Relaxed structures from a DFT study of a single Cu adatom on Co(0001) with Pd in a quarter of its top layer

They can include metastable forms and reference structures, such as a clean host or a free molecule. Learned potentials proposed many of the starting structures, and made any amorphous part.

A clean slab (Co60Pd4, net moment 112.7 μB), relaxed in r2SCAN+rVV10 with the first 32 atoms held:
64
Lattice="9.8556 0 0 4.9278 8.5352 0 0 0 21.5" pbc="T T F"
Co 0 0 2
Co 2.464 0 2
Co 4.928 0 2
Co 7.392 0 2
Co 1.232 2.134 2
Co 3.696 2.134 2
Co 6.16 2.134 2
Co 8.624 2.134 2
Co 2.464 4.268 2
Co 4.928 4.268 2
Co 7.392 4.268 2
Co 9.856 4.268 2
Co 3.696 6.401 2
Co 6.16 6.401 2
Co 8.624 6.401 2
Co 11.088 6.401 2
Co 2.464 1.423 4.003
Co 4.928 1.423 4.003
Co 7.392 1.423 4.003
Co 9.856 1.423 4.003
Co 3.696 3.556 4.003
Co 6.16 3.556 4.003
Co 8.624 3.556 4.003
Co 11.088 3.556 4.003
Co 4.928 5.69 4.003
Co 7.392 5.69 4.003
Co 9.856 5.69 4.003
Co 12.319 5.69 4.003
Co 6.16 7.824 4.003
Co 8.624 7.824 4.003
Co 11.088 7.824 4.003
Co 13.551 7.824 4.003
Co 0 0 6.031
Co 4.928 0 6.031
Co 2.464 4.268 6.031
Co 7.392 4.268 6.031
Co 2.464 0.003 6.073
Co 7.392 0.003 6.073
Co 1.234 2.132 6.073
Co 3.693 2.132 6.073
Co 6.162 2.132 6.073
Co 8.621 2.132 6.073
Co 4.928 4.27 6.073
Co 9.856 4.27 6.073
Co 3.698 6.4 6.073
Co 6.157 6.4 6.073
Co 8.626 6.4 6.073
Co 11.085 6.4 6.073
Co 4.928 1.423 7.984
Co 9.856 1.423 7.984
Co 3.696 3.556 7.984
Co 6.159 3.556 7.984
Co 8.624 3.556 7.984
Co 11.087 3.556 7.984
Co 7.392 5.691 7.984
Co 12.319 5.691 7.984
Co 6.16 7.824 7.984
Co 8.623 7.824 7.984
Co 11.088 7.824 7.984
Co 13.551 7.824 7.984
Pd 2.464 1.423 8.32
Pd 7.392 1.423 8.32
Pd 4.928 5.69 8.32
Pd 9.856 5.69 8.32

A clean slab (Co60Pd4, net moment 105.1 μB), relaxed in RPBE with the first 32 atoms held:
64
Lattice="10.0624 0 0 5.0312 8.7143 0 0 0 21.9511" pbc="T T F"
Co 0 0 2.042
Co 2.516 0 2.042
Co 5.031 0 2.042
Co 7.547 0 2.042
Co 1.258 2.179 2.042
Co 3.773 2.179 2.042
Co 6.289 2.179 2.042
Co 8.805 2.179 2.042
Co 2.516 4.357 2.042
Co 5.031 4.357 2.042
Co 7.547 4.357 2.042
Co 10.062 4.357 2.042
Co 3.773 6.536 2.042
Co 6.289 6.536 2.042
Co 8.805 6.536 2.042
Co 11.32 6.536 2.042
Co 2.516 1.452 4.087
Co 5.031 1.452 4.087
Co 7.547 1.452 4.087
Co 10.062 1.452 4.087
Co 3.773 3.631 4.087
Co 6.289 3.631 4.087
Co 8.805 3.631 4.087
Co 11.32 3.631 4.087
Co 5.031 5.809 4.087
Co 7.547 5.809 4.087
Co 10.062 5.809 4.087
Co 12.578 5.809 4.087
Co 6.289 7.988 4.087
Co 8.805 7.988 4.087
Co 11.32 7.988 4.087
Co 13.836 7.988 4.087
Co 0 0 6.14
Co 5.031 0 6.14
Co 2.516 4.357 6.14
Co 7.547 4.357 6.14
Co 2.516 0.002 6.157
Co 7.547 0.002 6.157
Co 1.26 2.178 6.157
Co 3.772 2.178 6.157
Co 6.291 2.178 6.157
Co 8.803 2.178 6.157
Co 5.031 4.359 6.157
Co 10.062 4.359 6.157
Co 3.775 6.535 6.157
Co 6.287 6.535 6.157
Co 8.806 6.535 6.157
Co 11.318 6.535 6.157
Co 5.031 1.454 8.111
Co 10.062 1.454 8.111
Co 3.775 3.63 8.111
Co 6.288 3.63 8.111
Co 8.806 3.63 8.111
Co 11.319 3.63 8.111
Co 7.547 5.811 8.111
Co 12.578 5.811 8.111
Co 6.29 7.987 8.111
Co 8.803 7.987 8.111
Co 11.322 7.987 8.111
Co 13.835 7.987 8.111
Pd 2.516 1.452 8.423
Pd 7.547 1.452 8.423
Pd 5.031 5.809 8.423
Pd 10.062 5.809 8.423
